Relaxed structures from a DFT study of the gas-phase protolysis PtCl2(CO)2 + (CH3)3CNH2 → Pt((CH3)3CNH)Cl(CO)2 + HCl

They can include metastable forms and fragments. Learned potentials proposed many of the starting structures.

A free molecule (6 C, 1 Cl, 10 H, 1 N, 2 O and 1 Pt atoms, singlet), relaxed in ωB97X-D3(BJ):
21
pbc="F F F"
Pt -1.794 -1.039 0.565
C 0.203 1.562 -0.73
H 0.979 2.343 -0.724
H -0.568 1.878 -0.008
H -0.24 1.525 -1.737
C 0.807 0.207 -0.353
C 1.995 -0.085 -1.283
H 1.665 -0.104 -2.333
H 2.781 0.679 -1.171
H 2.44 -1.065 -1.045
C 1.296 0.25 1.105
H 0.461 0.48 1.786
H 1.708 -0.726 1.406
H 2.077 1.016 1.245
N -0.168 -0.877 -0.587
H 0.322 -1.752 -0.426
C -3.327 -1.376 1.726
O -4.159 -1.596 2.458
C -2.585 0.356 -0.445
O -3.114 1.124 -1.086
Cl -0.78 -2.799 1.638

The reactants' complex (6 C, 2 Cl, 11 H, 1 N, 2 O and 1 Pt atoms, singlet), relaxed in ωB97X-D3(BJ):
23
pbc="F F F"
Pt -1.738 -2.089 -1.175
C -1.103 -0.946 -2.56
O -0.705 -0.3 -3.397
C -2.821 -0.784 -0.308
O -3.474 -0.038 0.233
Cl -2.41 -3.517 0.481
Cl -0.425 -3.705 -2.122
C 0.076 -0.075 1.645
H -0.438 -0.984 1.299
H -0.649 0.549 2.195
H 0.859 -0.382 2.355
C 0.685 0.698 0.472
C 1.603 -0.216 -0.344
H 1.988 0.306 -1.236
H 2.468 -0.534 0.258
H 1.072 -1.123 -0.673
C 1.476 1.908 0.993
H 1.909 2.481 0.157
H 2.302 1.592 1.651
H 0.823 2.583 1.57
N -0.426 1.13 -0.412
H -0.045 1.675 -1.181
H -1.028 1.77 0.101
